Relaxed structures: amorphous Sr0.6P0.4O1.6 on GaN

The learned potential PET-MAD made the insulator by melting and quenching. DFT then relaxed each cell, the stacks only partly.

A periodic stack with two interfaces, and hydrogen caps where the channel is cut (Ga120H18N120O73P16Sr24), relaxed in r2SCAN:
371
Lattice="9.5674 5.5237 0 -9.5674 5.5237 0 0 0 48.2855" pbc="T T T"
Ga 1.687 2.752 0.021
Ga -9.555 5.519 0.059
Ga 3.212 5.516 0.14
Ga -1.577 8.304 0.072
Ga 1.639 8.281 0.096
Ga 4.79 8.275 0.126
N -3.146 1.848 0.595
N 0.06 1.846 0.6
N -7.948 4.607 0.63
N -4.822 4.606 0.611
N -1.553 4.628 0.612
N 1.59 4.603 0.592
N -3.148 7.346 0.626
N -6.302 7.377 0.649
N 0.029 7.397 0.636
N 4.827 4.644 0.667
N 7.981 4.617 0.705
N 3.206 7.36 0.738
Ga -1.587 4.61 2.545
Ga -3.173 1.839 2.574
Ga 0.004 1.849 2.571
Ga -7.966 4.607 2.594
Ga -4.789 4.615 2.578
Ga 1.579 4.603 2.569
Ga 4.796 4.604 2.602
Ga 7.97 4.603 2.624
Ga -6.363 7.367 2.587
Ga -3.187 7.358 2.57
Ga 0 7.36 2.588
Ga 3.191 7.365 2.654
N 0 0 3.237
N -4.784 2.762 3.237
N -1.595 2.762 3.237
N 1.595 2.762 3.237
N 4.784 2.762 3.237
N -6.378 5.524 3.237
N -3.189 5.524 3.237
N 0 5.524 3.237
N 3.189 5.524 3.237
N 6.378 5.524 3.237
N -1.595 8.286 3.237
N 1.595 8.286 3.237
Ga 0 0 5.194
Ga -4.784 2.762 5.194
Ga -1.595 2.762 5.194
Ga 1.595 2.762 5.194
Ga 4.784 2.762 5.194
Ga -6.378 5.524 5.194
Ga -3.189 5.524 5.194
Ga 0 5.524 5.194
Ga 3.189 5.524 5.194
Ga 6.378 5.524 5.194
Ga -1.595 8.286 5.194
Ga 1.595 8.286 5.194
N -3.189 1.841 5.835
N 0 1.841 5.835
N 3.189 1.841 5.835
N -7.973 4.603 5.835
N -4.784 4.603 5.835
N -1.595 4.603 5.835
N 1.595 4.603 5.835
N 4.784 4.603 5.835
N 7.973 4.603 5.835
N -3.189 7.365 5.835
N 0 7.365 5.835
N 3.189 7.365 5.835
Ga -3.189 1.841 7.791
Ga 0 1.841 7.791
Ga 3.189 1.841 7.791
Ga -7.973 4.603 7.791
Ga -4.784 4.603 7.791
Ga -1.595 4.603 7.791
Ga 1.595 4.603 7.791
Ga 4.784 4.603 7.791
Ga 7.973 4.603 7.791
Ga -3.189 7.365 7.791
Ga 0 7.365 7.791
Ga 3.189 7.365 7.791
N 0 0 8.432
N -4.784 2.762 8.432
N -1.595 2.762 8.432
N 1.595 2.762 8.432
N 4.784 2.762 8.432
N -6.378 5.524 8.432
N -3.189 5.524 8.432
N 0 5.524 8.432
N 3.189 5.524 8.432
N 6.378 5.524 8.432
N -1.595 8.286 8.432
N 1.595 8.286 8.432
Ga 0 0 10.389
Ga -4.784 2.762 10.389
Ga -1.595 2.762 10.389
Ga 1.595 2.762 10.389
Ga 4.784 2.762 10.389
Ga -6.378 5.524 10.389
Ga -3.189 5.524 10.389
Ga 0 5.524 10.389
Ga 3.189 5.524 10.389
Ga 6.378 5.524 10.389
Ga -1.595 8.286 10.389
Ga 1.595 8.286 10.389
N -3.189 1.841 11.029
N 0 1.841 11.029
N 3.189 1.841 11.029
N -7.973 4.603 11.029
N -4.784 4.603 11.029
N -1.595 4.603 11.029
N 1.595 4.603 11.029
N 4.784 4.603 11.029
N 7.973 4.603 11.029
N -3.189 7.365 11.029
N 0 7.365 11.029
N 3.189 7.365 11.029
H -3.189 1.841 12.049
H 0 1.841 12.049
H 3.189 1.841 12.049
H -7.973 4.603 12.049
H -1.595 4.603 12.049
H 4.784 4.603 12.049
H -3.189 7.365 12.049
H 0 7.365 12.049
H 3.189 7.365 12.049
H -3.189 1.841 16.009
H 0 1.841 16.009
H 3.189 1.841 16.009
H -7.973 4.603 16.009
H -1.595 4.603 16.009
H 4.784 4.603 16.009
H -3.189 7.365 16.009
H 0 7.365 16.009
H 3.189 7.365 16.009
N -3.189 1.841 17.029
N 0 1.841 17.029
N 3.189 1.841 17.029
N -7.973 4.603 17.029
N -4.784 4.603 17.029
N -1.595 4.603 17.029
N 1.595 4.603 17.029
N 4.784 4.603 17.029
N 7.973 4.603 17.029
N -3.189 7.365 17.029
N 0 7.365 17.029
N 3.189 7.365 17.029
Ga 0 0 17.669
Ga -4.784 2.762 17.669
Ga -1.595 2.762 17.669
Ga 1.595 2.762 17.669
Ga 4.784 2.762 17.669
Ga -6.378 5.524 17.669
Ga -3.189 5.524 17.669
Ga 0 5.524 17.669
Ga 3.189 5.524 17.669
Ga 6.378 5.524 17.669
Ga -1.595 8.286 17.669
Ga 1.595 8.286 17.669
N 0 0 19.626
N -4.784 2.762 19.626
N -1.595 2.762 19.626
N 1.595 2.762 19.626
N 4.784 2.762 19.626
N -6.378 5.524 19.626
N -3.189 5.524 19.626
N 0 5.524 19.626
N 3.189 5.524 19.626
N 6.378 5.524 19.626
N -1.595 8.286 19.626
N 1.595 8.286 19.626
Ga -3.189 1.841 20.266
Ga 0 1.841 20.266
Ga 3.189 1.841 20.266
Ga -7.973 4.603 20.266
Ga -4.784 4.603 20.266
Ga -1.595 4.603 20.266
Ga 1.595 4.603 20.266
Ga 4.784 4.603 20.266
Ga 7.973 4.603 20.266
Ga -3.189 7.365 20.266
Ga 0 7.365 20.266
Ga 3.189 7.365 20.266
N -3.189 1.841 22.223
N 0 1.841 22.223
N 3.189 1.841 22.223
N -7.973 4.603 22.223
N -4.784 4.603 22.223
N -1.595 4.603 22.223
N 1.595 4.603 22.223
N 4.784 4.603 22.223
N 7.973 4.603 22.223
N -3.189 7.365 22.223
N 0 7.365 22.223
N 3.189 7.365 22.223
Ga 0 0 22.863
Ga -4.784 2.762 22.863
Ga -1.595 2.762 22.863
Ga 1.595 2.762 22.863
Ga 4.784 2.762 22.863
Ga -6.378 5.524 22.863
Ga -3.189 5.524 22.863
Ga 0 5.524 22.863
Ga 3.189 5.524 22.863
Ga 6.378 5.524 22.863
Ga -1.595 8.286 22.863
Ga 1.595 8.286 22.863
N 0 0 24.82
N -4.784 2.762 24.82
N -1.595 2.762 24.82
N 1.595 2.762 24.82
N 4.784 2.762 24.82
N -6.378 5.524 24.82
N -3.189 5.524 24.82
N 0 5.524 24.82
N 3.189 5.524 24.82
N 6.378 5.524 24.82
N -1.595 8.286 24.82
N 1.595 8.286 24.82
Ga 4.78 4.584 25.336
Ga -3.193 1.85 25.444
Ga -6.381 7.361 25.432
Ga -0.005 1.838 25.496
Ga -4.804 4.602 25.463
Ga -1.584 4.601 25.456
Ga 1.607 4.619 25.492
Ga 7.963 4.605 25.515
Ga -3.181 7.369 25.479
Ga -0.006 7.37 25.505
Ga 3.189 7.371 25.455
Ga 1.578 10.126 25.534
N 4.776 4.442 27.196
N 3.148 1.821 27.355
N -3.223 1.861 27.389
N -4.867 4.606 27.424
N -1.587 4.589 27.392
N -0.038 7.385 27.445
N 3.214 7.355 27.391
N -0.018 1.878 27.492
N 7.868 4.646 27.495
N 1.68 4.664 27.483
N -3.191 7.324 27.463
N 1.518 10.128 27.539
Ga -3.215 5.464 27.944
Ga 6.157 5.537 27.92
Ga 1.607 2.807 27.995
Ga 3.421 5.525 27.978
Ga -4.812 8.221 27.968
Ga -1.64 2.772 28.054
Ga -6.45 5.55 28.084
Ga 0.003 5.54 28.128
Ga 1.601 8.222 28.136
Ga 4.747 8.279 28.072
Ga -1.617 8.309 28.188
Ga 9.458 5.564 28.254
O 4.818 5.677 29.416
O -3.248 5.062 29.789
O 4.478 2.64 29.862
O -2.044 2.83 29.942
O 1.931 2.805 29.878
O -4.575 2.951 29.928
O 0.015 5.384 29.909
O -6.504 6.059 29.948
O 1.843 7.943 29.896
O 9.139 5.705 30.047
O -1.714 8.429 30.01
P 3.183 2.002 30.452
P -3.308 3.633 30.462
Sr 6.814 5.063 30.915
Sr 2.082 5.86 30.945
Sr -1.762 6.273 31.212
Sr 0.392 9.187 31.232
Sr 0.085 2.155 31.751
O 3.09 2.171 31.945
O -3.243 3.814 31.944
O 0.216 6.842 32.542
O -0.605 4.45 32.733
O 7.741 6.481 32.904
O -1.702 9.495 32.92
O -9.17 5.355 33.037
O 1.749 5.119 33.432
P 0.258 5.531 33.408
P 8.482 5.28 33.525
Sr 3.339 3.259 34.387
O 0.921 2.292 34.604
Sr -2.48 3.524 34.573
O -0.315 5.836 34.788
O 8.481 5.179 35.04
O -5.84 6.341 35.006
O 4.222 5.513 35.07
Sr -1.699 7.956 35.114
Sr -8 5.28 35.263
O -3.419 5.648 35.416
O -4.118 8.021 35.697
O 6.059 7.189 35.756
O 0.738 8.453 35.799
Sr 1.93 6.238 35.889
P -4.585 6.532 35.893
P 0.685 2.689 36.076
P 5.007 6.179 36.231
O -0.791 3.042 36.383
O 1.613 3.855 36.462
O 1.001 1.457 36.967
O 5.734 5.116 37.083
O 3.931 6.872 37.118
Sr 8.022 5.999 37.348
P 0.387 8.604 37.333
O -4.976 6.393 37.375
O -1.158 8.725 37.419
O 1.043 9.915 37.793
O 0.943 7.348 38.022
Sr -3.761 8.617 38.355
Sr -0.433 4.001 38.754
O -2.187 5.683 38.795
Sr -7.037 6.131 38.834
O -1.918 1.95 39.407
Sr 3.025 6.874 39.362
O 7.049 5.033 39.742
O 3.565 2.773 39.915
O 1.064 2.483 40.009
O 1.961 4.789 39.959
P -2.823 6.007 40.107
P 6.865 6.468 40.288
O 5.366 6.862 40.331
O -4.206 5.41 40.36
P 2.252 3.382 40.491
O -2.825 7.475 40.494
O 2.816 8.819 40.781
O -1.803 5.203 41.175
O -7.61 5.624 41.229
Sr -4.414 3.372 41.616
O 7.426 6.494 41.743
P -7.333 4.236 41.883
O 2.286 3.274 42.036
Sr -2.03 9.341 42.029
Sr 0.265 1.566 42.245
Sr -5.326 7.027 42.183
O 0.934 9.216 42.492
P -1.83 5.251 42.781
O -6.185 4.45 42.889
O -1.195 3.924 43.213
O -3.313 5.227 43.2
O -3.905 8.676 43.206
O -1.136 6.502 43.291
O -1.338 9.953 44.427
O 3.225 7.141 44.483
O 1.151 1.389 44.575
O -5.97 7.297 44.614
Sr 0.49 7.927 44.595
Sr 4.211 4.257 44.654
Sr -3.295 3.47 45.136
Sr -3.259 7.227 45.078
Sr 0.248 3.837 45.205
P 2.38 1.468 45.472
P -1.471 10.128 45.92
P 3.271 7.258 45.981
O 0.094 5.869 46.325
O 2.078 2.738 46.422
O -1.464 2.843 46.395
O -3.399 5.317 46.448
O 6.833 5.377 46.383
O -6.927 5.8 46.425
O 5.083 3.121 46.499
O 4.559 7.964 46.507
O 2.067 8.092 46.513
O -1.485 8.629 46.47
O -0.203 10.766 46.515
O 3.274 5.815 46.559
Ga -0.004 5.592 48.106
Ga -1.536 2.799 48.183
Ga 4.853 2.801 48.218
Ga -3.174 5.494 48.211
Ga -6.389 5.571 48.233
Ga 6.419 5.516 48.273

A periodic stack with two interfaces, and hydrogen caps where the channel is cut (Ga120H18N120O73P16Sr24), relaxed in r2SCAN:
371
Lattice="9.5674 5.5237 0 -9.5674 5.5237 0 0 0 47.9245" pbc="T T T"
Ga 6.354 5.524 0.03
Ga 1.602 8.3 0.029
Ga -4.817 2.815 0.102
Ga 1.568 2.762 0.097
Ga -0.037 5.508 0.132
Ga 3.155 5.501 0.113
Ga -6.369 5.511 0.171
N -0.045 1.822 0.571
N 3.179 1.856 0.595
N -1.605 4.565 0.604
N 4.768 4.595 0.578
N 7.952 4.596 0.577
N 3.165 7.347 0.648
N -3.205 7.401 0.576
N 0.022 7.368 0.618
N 6.335 7.363 0.627
N -4.802 4.607 0.709
N 1.578 4.587 0.727
N 1.548 10.125 0.658
Ga -3.194 7.36 2.502
Ga -3.193 1.843 2.602
Ga -0.014 1.841 2.579
Ga 3.205 1.853 2.582
Ga -4.764 4.614 2.604
Ga -1.618 4.602 2.554
Ga 1.587 4.604 2.649
Ga 4.789 4.585 2.567
Ga -0.005 7.373 2.589
Ga 3.186 7.368 2.613
Ga -1.599 10.112 2.561
Ga 1.588 10.126 2.616
N 0 0 3.237
N -4.784 2.762 3.237
N -1.595 2.762 3.237
N 1.595 2.762 3.237
N 4.784 2.762 3.237
N -6.378 5.524 3.237
N -3.189 5.524 3.237
N 0 5.524 3.237
N 3.189 5.524 3.237
N 6.378 5.524 3.237
N -1.595 8.286 3.237
N 1.595 8.286 3.237
Ga 0 0 5.194
Ga -4.784 2.762 5.194
Ga -1.595 2.762 5.194
Ga 1.595 2.762 5.194
Ga 4.784 2.762 5.194
Ga -6.378 5.524 5.194
Ga -3.189 5.524 5.194
Ga 0 5.524 5.194
Ga 3.189 5.524 5.194
Ga 6.378 5.524 5.194
Ga -1.595 8.286 5.194
Ga 1.595 8.286 5.194
N -3.189 1.841 5.835
N 0 1.841 5.835
N 3.189 1.841 5.835
N -7.973 4.603 5.835
N -4.784 4.603 5.835
N -1.595 4.603 5.835
N 1.595 4.603 5.835
N 4.784 4.603 5.835
N 7.973 4.603 5.835
N -3.189 7.365 5.835
N 0 7.365 5.835
N 3.189 7.365 5.835
Ga -3.189 1.841 7.792
Ga 0 1.841 7.792
Ga 3.189 1.841 7.792
Ga -7.973 4.603 7.792
Ga -4.784 4.603 7.792
Ga -1.595 4.603 7.792
Ga 1.595 4.603 7.792
Ga 4.784 4.603 7.792
Ga 7.973 4.603 7.792
Ga -3.189 7.365 7.792
Ga 0 7.365 7.792
Ga 3.189 7.365 7.792
N 0 0 8.432
N -4.784 2.762 8.432
N -1.595 2.762 8.432
N 1.595 2.762 8.432
N 4.784 2.762 8.432
N -6.378 5.524 8.432
N -3.189 5.524 8.432
N 0 5.524 8.432
N 3.189 5.524 8.432
N 6.378 5.524 8.432
N -1.595 8.286 8.432
N 1.595 8.286 8.432
Ga 0 0 10.389
Ga -4.784 2.762 10.389
Ga -1.595 2.762 10.389
Ga 1.595 2.762 10.389
Ga 4.784 2.762 10.389
Ga -6.378 5.524 10.389
Ga -3.189 5.524 10.389
Ga 0 5.524 10.389
Ga 3.189 5.524 10.389
Ga 6.378 5.524 10.389
Ga -1.595 8.286 10.389
Ga 1.595 8.286 10.389
N -3.189 1.841 11.029
N 0 1.841 11.029
N 3.189 1.841 11.029
N -7.973 4.603 11.029
N -4.784 4.603 11.029
N -1.595 4.603 11.029
N 1.595 4.603 11.029
N 4.784 4.603 11.029
N 7.973 4.603 11.029
N -3.189 7.365 11.029
N 0 7.365 11.029
N 3.189 7.365 11.029
H -3.189 1.841 12.049
H 0 1.841 12.049
H 3.189 1.841 12.049
H -7.973 4.603 12.049
H -1.595 4.603 12.049
H 4.784 4.603 12.049
H -3.189 7.365 12.049
H 0 7.365 12.049
H 3.189 7.365 12.049
H -3.189 1.841 16.009
H 0 1.841 16.009
H 3.189 1.841 16.009
H -7.973 4.603 16.009
H -1.595 4.603 16.009
H 4.784 4.603 16.009
H -3.189 7.365 16.009
H 0 7.365 16.009
H 3.189 7.365 16.009
N -3.189 1.841 17.029
N 0 1.841 17.029
N 3.189 1.841 17.029
N -7.973 4.603 17.029
N -4.784 4.603 17.029
N -1.595 4.603 17.029
N 1.595 4.603 17.029
N 4.784 4.603 17.029
N 7.973 4.603 17.029
N -3.189 7.365 17.029
N 0 7.365 17.029
N 3.189 7.365 17.029
Ga 0 0 17.669
Ga -4.784 2.762 17.669
Ga -1.595 2.762 17.669
Ga 1.595 2.762 17.669
Ga 4.784 2.762 17.669
Ga -6.378 5.524 17.669
Ga -3.189 5.524 17.669
Ga 0 5.524 17.669
Ga 3.189 5.524 17.669
Ga 6.378 5.524 17.669
Ga -1.595 8.286 17.669
Ga 1.595 8.286 17.669
N 0 0 19.626
N -4.784 2.762 19.626
N -1.595 2.762 19.626
N 1.595 2.762 19.626
N 4.784 2.762 19.626
N -6.378 5.524 19.626
N -3.189 5.524 19.626
N 0 5.524 19.626
N 3.189 5.524 19.626
N 6.378 5.524 19.626
N -1.595 8.286 19.626
N 1.595 8.286 19.626
Ga -3.189 1.841 20.266
Ga 0 1.841 20.266
Ga 3.189 1.841 20.266
Ga -7.973 4.603 20.266
Ga -4.784 4.603 20.266
Ga -1.595 4.603 20.266
Ga 1.595 4.603 20.266
Ga 4.784 4.603 20.266
Ga 7.973 4.603 20.266
Ga -3.189 7.365 20.266
Ga 0 7.365 20.266
Ga 3.189 7.365 20.266
N -3.189 1.841 22.223
N 0 1.841 22.223
N 3.189 1.841 22.223
N -7.973 4.603 22.223
N -4.784 4.603 22.223
N -1.595 4.603 22.223
N 1.595 4.603 22.223
N 4.784 4.603 22.223
N 7.973 4.603 22.223
N -3.189 7.365 22.223
N 0 7.365 22.223
N 3.189 7.365 22.223
Ga 0 0 22.863
Ga -4.784 2.762 22.863
Ga -1.595 2.762 22.863
Ga 1.595 2.762 22.863
Ga 4.784 2.762 22.863
Ga -6.378 5.524 22.863
Ga -3.189 5.524 22.863
Ga 0 5.524 22.863
Ga 3.189 5.524 22.863
Ga 6.378 5.524 22.863
Ga -1.595 8.286 22.863
Ga 1.595 8.286 22.863
N 0 0 24.82
N -4.784 2.762 24.82
N -1.595 2.762 24.82
N 1.595 2.762 24.82
N 4.784 2.762 24.82
N -6.378 5.524 24.82
N -3.189 5.524 24.82
N 0 5.524 24.82
N 3.189 5.524 24.82
N 6.378 5.524 24.82
N -1.595 8.286 24.82
N 1.595 8.286 24.82
Ga -7.955 4.608 25.36
Ga -4.778 4.608 25.41
Ga -3.199 7.358 25.439
Ga -1.592 10.125 25.406
Ga -3.185 1.844 25.485
Ga 0.009 1.839 25.53
Ga 3.18 1.86 25.485
Ga -1.575 4.596 25.523
Ga 4.771 4.607 25.463
Ga 0.007 7.354 25.466
Ga 3.169 7.365 25.502
Ga 1.603 4.605 25.566
N -7.841 4.68 27.237
N -4.734 4.619 27.328
N -1.577 10.101 27.336
N 4.781 4.614 27.404
N -3.205 7.338 27.39
N 0.013 7.383 27.424
N 0.019 1.767 27.533
N 3.2 1.897 27.465
N -1.536 4.571 27.515
N 6.345 7.342 27.491
N 3.104 7.436 27.503
N 1.638 4.616 27.556
Ga -6.305 5.571 27.929
Ga -1.595 8.263 27.934
Ga 0.083 10.886 27.948
Ga -4.832 2.807 27.969
Ga 4.797 2.788 28.028
Ga -3.148 5.499 28
Ga 6.401 5.459 27.951
Ga 1.489 8.482 28.025
Ga -1.581 2.7 28.233
Ga 1.595 2.767 28.293
Ga 0.061 5.562 28.266
Ga 3.236 5.59 28.26
O 0.506 9.71 29.435
O -4.903 3.241 29.845
O 6.679 4.962 29.834
O -6.012 5.497 29.8
O -1.972 8.163 29.782
O 5.094 2.986 29.942
O -3.453 5.312 29.896
O -1.699 2.434 30.029
O 3.75 5.784 29.988
O 0.017 5.858 30.045
O 1.596 2.626 30.109
P -4.816 4.72 30.388
P -3.089 9.035 30.412
Sr 0.237 0.805 31.04
Sr 5.78 6.9 30.984
Sr 0.036 8.117 31.287
Sr 2.988 4.107 31.52
Sr -1.288 4.426 31.475
O -4.846 4.677 31.889
O -2.899 9.037 31.902
O 0.843 10.146 32.706
O -1.569 1.539 32.813
O -0.773 6.471 33.043
O 1.684 7.034 33.032
O 0.942 4.625 33.323
Sr 2.971 9.195 33.287
O 5.55 7.37 33.364
P 0.607 6.101 33.585
P -2.566 2.226 33.798
O -2.354 3.733 33.849
O 4.133 3.706 33.774
Sr -3.427 7.716 34.097
Sr 8.998 5.287 34.575
Sr 2.269 3.231 35.111
Sr 5.297 5.408 35.076
O -2.346 1.619 35.21
O 0.62 6.365 35.172
O -5.488 6.453 35.279
O -2.366 9.455 35.33
O -5.989 3.979 35.661
O -1.82 6.351 36.016
O 0.926 1.342 36.18
P -5.568 5.321 36.272
P -0.383 6.118 36.433
O 3.337 6.1 36.424
Sr -2.444 3.763 36.544
O -0.167 4.662 36.861
O 0.602 10.032 36.958
O -4.392 5.17 37.226
P -8.355 5.872 37.295
O 2.638 3.887 37.398
O -6.737 5.654 37.369
O 0.103 7.13 37.467
Sr 2.387 8.133 37.494
P 3.507 5.134 37.63
Sr -1.761 9.042 37.6
O 4.999 4.73 37.698
O -1.812 2.6 38.634
O 0.942 0.839 38.691
Sr 0.699 3.267 38.845
O 3.075 5.912 38.903
O 7.703 5.657 39.39
Sr -5.171 6.311 39.542
O -2.956 7.997 39.669
P -2.013 1.629 39.826
O 2.748 8.806 39.856
O 3.363 2.951 40.086
Sr 5.391 4.89 40.155
O -0.561 8.487 40.358
O -6.792 4.617 40.534
O 6.172 7.305 40.491
Sr 1.434 6.76 40.729
O -0.832 1.918 40.823
P -1.982 8.18 40.85
Sr 0.371 10.721 40.989
O 1.406 4.218 41.061
P 2.77 3.508 41.396
O -3.857 5.303 41.358
O -1.765 6.765 41.589
O -2.528 9.195 41.834
Sr -5.27 3.223 41.91
O 3.767 4.532 41.986
O 2.47 2.376 42.37
P -2.866 5.812 42.408
O 2.342 7.296 42.739
Sr -0.109 3.1 42.904
O -1.95 4.763 42.969
O -3.571 6.731 43.392
O 0.883 0.913 43.825
O -0.219 9.719 43.777
Sr 3.745 5.939 43.968
O -6.14 4.091 44.117
O 5.867 7.295 44.098
O 1.459 4.683 44.152
O 8.023 6.222 44.204
Sr -6.065 6.856 44.387
P 9.47 5.515 44.513
Sr 0.421 7.438 44.459
Sr -2.918 8.867 44.53
P 6.878 6.893 45.129
P -6.284 3.815 45.588
P 1.477 4.58 45.662
O 4.714 2.847 45.882
O -1.979 2.423 45.974
O 6.33 5.716 46
O -1.31 8.166 46.012
O 1.986 8.539 46.012
O 0.052 10.992 46.019
O 1.488 3.113 46.128
O -5.119 2.992 46.164
O -6.402 5.23 46.237
O 0.243 5.361 46.176
O 2.749 5.352 46.156
Ga -3.224 5.55 47.456
Ga -4.766 8.265 47.702
Ga -1.606 8.228 47.785
Ga -1.663 2.764 47.893
Ga -0.024 11.019 47.916
